Relaxed structures from a DFT study of these cases:
- Mg in place of one Rh atom 0.2 Å below the Al/Rh-terminated RhAl(110) surface
- Mg in place of one Rh atom 2.3 Å below the Al/Rh-terminated RhAl(110) surface
- Mg in place of one Rh atom 4.3 Å below the Al/Rh-terminated RhAl(110) surface

They can include metastable forms, forms that only their symmetry keeps from distorting, and reference structures, such as a clean host or a free molecule. Many lattices were held, and may come from another functional. Learned potentials proposed many of the starting structures, and made any amorphous part.

A slab (36 Al, 1 Mg and 35 Rh atoms), relaxed in rev-vdW-DF2 with the first 24 atoms held:
72
Lattice="8.9631 0 0 -2.9877 8.4505 0 0 0 24.1" pbc="T T F"
Rh 4.482 0 5.5
Al 1.992 0.704 5.5
Rh -0.498 1.408 5.5
Al 5.975 2.113 5.5
Rh 3.486 2.817 5.5
Al 0.996 3.521 5.5
Rh -1.494 4.225 5.5
Al 4.979 4.929 5.5
Rh 2.49 5.634 5.5
Al 0 6.338 5.5
Rh -2.49 7.042 5.5
Al 3.984 7.746 5.5
Al 0 0 7.613
Rh 6.473 0.704 7.613
Al 3.984 1.408 7.613
Rh 1.494 2.113 7.613
Al -0.996 2.817 7.613
Rh 5.477 3.521 7.613
Al 2.988 4.225 7.613
Rh 0.498 4.929 7.613
Al -1.992 5.634 7.613
Rh 4.482 6.338 7.613
Al 1.992 7.042 7.613
Rh -0.498 7.746 7.613
Rh 4.481 -0.001 9.721
Al 1.992 0.704 9.717
Rh -0.497 1.409 9.721
Al 5.975 2.113 9.709
Rh 3.483 2.816 9.717
Al 0.997 3.52 9.718
Rh -1.492 4.226 9.723
Al 4.98 4.93 9.709
Rh 2.489 5.633 9.723
Al 0 6.339 9.718
Rh -2.487 7.043 9.717
Al 3.984 7.746 9.709
Al 0.007 0.002 11.832
Rh 6.474 0.704 11.819
Al 3.977 1.407 11.832
Rh 1.498 2.112 11.83
Al -0.993 2.822 11.838
Rh 5.47 3.521 11.818
Al 2.984 4.228 11.838
Rh 0.498 4.93 11.828
Al -1.987 5.632 11.838
Rh 4.489 6.338 11.818
Al 1.99 7.037 11.838
Rh -0.502 7.747 11.83
Rh -0.48 1.415 13.895
Al 5.972 2.109 13.943
Rh 3.48 2.814 13.904
Rh -1.46 4.237 13.914
Rh 2.456 5.622 13.915
Rh -2.484 7.045 13.904
Al 3.988 7.75 13.943
Rh 1.477 8.444 13.895
Al 1.992 0.704 14.031
Al 0.991 3.544 13.999
Al 4.98 4.93 13.961
Al 0.005 6.315 13.999
Rh 6.474 0.705 15.937
Rh 5.53 3.505 15.946
Rh 4.43 6.355 15.946
Rh 1.462 2.242 16.009
Rh -0.465 7.618 16.009
Al 0.005 0.005 16.148
Al 3.98 1.404 16.149
Al 7.925 2.701 16.126
Al 3.137 4.18 16.125
Al 6.824 5.68 16.125
Al 2.036 7.16 16.125
Mg 0.499 4.93 16.922

A slab (36 Al, 1 Mg and 35 Rh atoms), relaxed in rev-vdW-DF2 with the first 24 atoms held:
72
Lattice="8.9631 0 0 -2.9877 8.4505 0 0 0 24.1" pbc="T T F"
Rh 4.482 0 5.5
Al 1.992 0.704 5.5
Rh -0.498 1.408 5.5
Al 5.975 2.113 5.5
Rh 3.486 2.817 5.5
Al 0.996 3.521 5.5
Rh -1.494 4.225 5.5
Al 4.979 4.929 5.5
Rh 2.49 5.634 5.5
Al 0 6.338 5.5
Rh -2.49 7.042 5.5
Al 3.984 7.746 5.5
Al 0 0 7.613
Rh 6.473 0.704 7.613
Al 3.984 1.408 7.613
Rh 1.494 2.113 7.613
Al -0.996 2.817 7.613
Rh 5.477 3.521 7.613
Al 2.988 4.225 7.613
Rh 0.498 4.929 7.613
Al -1.992 5.634 7.613
Rh 4.482 6.338 7.613
Al 1.992 7.042 7.613
Rh -0.498 7.746 7.613
Rh 4.479 0.007 9.715
Al 1.993 0.705 9.712
Rh -0.498 1.409 9.727
Al 5.974 2.112 9.712
Rh 3.489 2.81 9.715
Al 0.992 3.524 9.717
Rh 7.463 4.224 9.722
Al 4.979 4.935 9.717
Rh 2.49 5.634 9.723
Al 0 6.333 9.717
Rh -2.484 7.043 9.722
Al 3.987 7.743 9.717
Rh 6.466 0.706 11.826
Rh 1.501 2.112 11.826
Al -0.994 2.819 11.832
Rh 5.477 3.518 11.828
Al 2.998 4.201 11.798
Al -1.992 5.634 11.833
Al 1.982 7.067 11.797
Rh -0.498 7.75 11.828
Al 5.974 8.448 11.831
Al 3.984 1.409 11.872
Rh 0.536 4.942 11.864
Rh 4.444 6.326 11.864
Rh -0.498 1.408 13.898
Rh 3.466 2.876 13.909
Rh -1.473 4.214 13.898
Rh 6.453 7.053 13.898
Rh 1.514 8.392 13.908
Al 2.008 0.71 13.992
Al 5.96 2.107 13.992
Al 0.945 3.438 13.985
Al 5.086 4.904 13.983
Al -0.106 6.364 13.982
Al 4.035 7.829 13.985
Mg 2.49 5.634 14.157
Rh 6.466 0.698 15.991
Rh 1.502 2.118 15.99
Rh 5.48 3.526 15.985
Rh 0.575 4.954 15.957
Rh 4.405 6.313 15.957
Rh -0.5 7.741 15.985
Al -1.992 5.634 16.15
Al 3.984 1.408 16.209
Al -0.997 2.818 16.171
Al -2.986 8.449 16.17
Al 3.025 4.129 16.475
Al 1.955 7.138 16.476

A slab (36 Al, 1 Mg and 35 Rh atoms), relaxed in rev-vdW-DF2 with the first 24 atoms held:
72
Lattice="8.9631 0 0 -2.9877 8.4505 0 0 0 24.1" pbc="T T F"
Rh 4.482 0 5.5
Al 1.992 0.704 5.5
Rh -0.498 1.408 5.5
Al 5.975 2.113 5.5
Rh 3.486 2.817 5.5
Al 0.996 3.521 5.5
Rh -1.494 4.225 5.5
Al 4.979 4.929 5.5
Rh 2.49 5.634 5.5
Al 0 6.338 5.5
Rh -2.49 7.042 5.5
Al 3.984 7.746 5.5
Al 0 0 7.613
Rh 6.473 0.704 7.613
Al 3.984 1.408 7.613
Rh 1.494 2.113 7.613
Al -0.996 2.817 7.613
Rh 5.477 3.521 7.613
Al 2.988 4.225 7.613
Rh 0.498 4.929 7.613
Al -1.992 5.634 7.613
Rh 4.482 6.338 7.613
Al 1.992 7.042 7.613
Rh -0.498 7.746 7.613
Rh 4.479 0.005 9.731
Al 1.992 0.704 9.745
Rh -0.495 1.403 9.731
Al 5.979 2.117 9.713
Rh 3.492 2.814 9.732
Al 1.012 3.48 9.655
Al 4.98 4.929 9.712
Al -0.016 6.379 9.655
Rh 6.467 7.045 9.732
Al 3.98 7.742 9.713
Rh -1.465 4.235 9.758
Rh 2.461 5.624 9.758
Rh 6.473 0.704 11.838
Rh 1.478 2.166 11.843
Rh 5.497 3.511 11.839
Rh 4.462 6.348 11.839
Rh -0.482 7.693 11.843
Al 0.015 0.005 11.864
Al 3.969 1.403 11.864
Al 7.924 2.741 11.858
Al 3.086 4.2 11.858
Mg 0.498 4.93 11.893
Al 6.873 5.659 11.858
Al 2.035 7.118 11.858
Rh 4.475 0.005 13.929
Rh -0.492 1.403 13.929
Rh 3.485 2.811 13.929
Rh -1.459 4.238 13.881
Rh 2.455 5.621 13.881
Rh -2.489 7.048 13.929
Al 1.992 0.704 14.018
Al 5.978 2.12 14.011
Al 4.98 4.929 14.014
Al 3.981 7.739 14.011
Al 1.017 3.459 14.111
Al -0.02 6.4 14.111
Rh 6.473 0.704 15.992
Rh 5.474 3.522 16.002
Rh 0.498 4.929 16.023
Rh 4.485 6.336 16.002
Rh 1.507 2.09 16.054
Rh -0.512 7.769 16.054
Al 8.952 0.001 16.208
Al 3.994 1.407 16.208
Al 7.963 2.818 16.209
Al 2.986 4.232 16.204
Al -1.99 5.627 16.203
Al 1.996 7.041 16.209
